Relaxed structures from a DFT study of Sc vacancy in ScAl (Pm-3m)

They can include metastable forms and reference structures, such as a clean host or a free molecule. Learned potentials proposed many of the starting structures, and made any amorphous part.

A periodic cell (Al54Sc53), relaxed in r2SCAN:
107
Lattice="10.111 10.111 0 10.111 0 10.111 10.111 -10.111 0" pbc="T T T"
Al 6.741 -3.371 0.021
Al 16.852 -3.371 0.021
Al 10.324 -9.899 0.212
Al 10.324 -6.954 0.212
Al 13.269 -6.954 0.212
Al 3.158 0.212 0.212
Sc 8.497 -5.127 1.684
Sc 15.095 -5.127 1.684
Sc 11.796 -4.933 1.684
Sc 8.415 -1.696 1.684
Sc 15.177 -1.696 1.684
Sc 4.985 -1.615 1.685
Sc 11.796 -1.638 1.684
Sc 18.608 -1.615 1.685
Sc 5.178 1.685 1.684
Sc 8.474 1.685 1.684
Sc 11.796 1.685 1.685
Sc 15.119 1.685 1.685
Sc 18.414 1.685 1.684
Sc 11.796 5.008 1.684
Sc 8.415 5.066 1.685
Sc 15.177 5.066 1.684
Sc 11.796 8.303 1.684
Al 13.269 -9.899 3.157
Al 10.324 -6.954 3.157
Al 13.268 -6.954 3.156
Al 20.435 0.212 3.157
Al 6.741 -3.371 3.347
Al 16.852 -3.371 3.347
Al 10.103 -3.329 3.378
Al 13.49 -3.329 3.378
Al 6.782 -0.009 3.378
Al 10.083 -0.028 3.398
Al 13.509 -0.028 3.398
Al 16.81 -0.009 3.378
Al 6.782 3.378 3.378
Al 10.083 3.398 3.398
Al 13.51 3.398 3.398
Al 16.81 3.379 3.378
Al 10.103 6.699 3.378
Al 13.49 6.699 3.378
Sc 15.096 -8.426 4.984
Sc 11.796 -5.127 4.984
Sc 15.112 -5.111 5
Sc 18.592 -1.631 5
Sc 21.907 -1.615 4.984
Sc 11.796 1.685 5.007
Sc 18.608 1.685 4.984
Sc 18.592 5.001 5
Sc 15.112 8.48 5
Sc 18.508 -5.027 5.083
Sc 8.397 -1.714 5.083
Sc 11.796 -1.696 5.066
Sc 15.195 -1.714 5.083
Sc 8.415 1.685 5.065
Sc 15.177 1.685 5.065
Sc 11.796 5.066 5.065
Sc 15.195 5.084 5.083
Sc 21.907 1.685 5.178
Al 16.852 -10.089 6.74
Al 16.852 -6.763 6.74
Al 10.133 -3.371 6.74
Al 13.459 -3.371 6.74
Al 16.852 -3.371 6.74
Al 20.244 -3.371 6.74
Al 23.57 -3.371 6.74
Al 10.103 -0.009 6.698
Al 13.49 -0.009 6.698
Al 16.852 0.022 6.74
Al 16.852 3.348 6.74
Al 10.103 3.379 6.698
Al 13.49 3.379 6.699
Al 16.852 6.74 6.74
Al 20.213 -0.009 6.782
Al 23.601 -0.009 6.782
Al 20.214 3.379 6.782
Al 23.601 3.379 6.782
Sc 11.796 1.685 8.302
Sc 15.195 -5.027 8.397
Sc 18.508 -1.714 8.396
Sc 21.907 -1.696 8.414
Sc 25.306 -1.714 8.396
Sc 18.526 1.685 8.415
Sc 25.289 1.685 8.415
Sc 18.508 5.084 8.397
Sc 21.907 5.066 8.415
Sc 18.608 -8.426 8.496
Sc 18.591 -5.11 8.48
Sc 21.907 -5.127 8.496
Sc 11.796 -1.615 8.496
Sc 15.112 -1.631 8.479
Sc 15.096 1.685 8.496
Sc 21.907 1.685 8.473
Sc 15.112 5.001 8.48
Sc 18.592 8.48 8.48
Al 20.214 -3.329 10.101
Al 23.601 -3.329 10.102
Al 16.893 -0.009 10.102
Al 20.194 -0.028 10.082
Al 23.621 -0.028 10.082
Al 26.922 -0.009 10.102
Al 16.893 3.378 10.102
Al 20.194 3.398 10.082
Al 23.621 3.398 10.082
Al 26.921 3.379 10.102
Al 20.214 6.699 10.102
Al 23.601 6.699 10.102
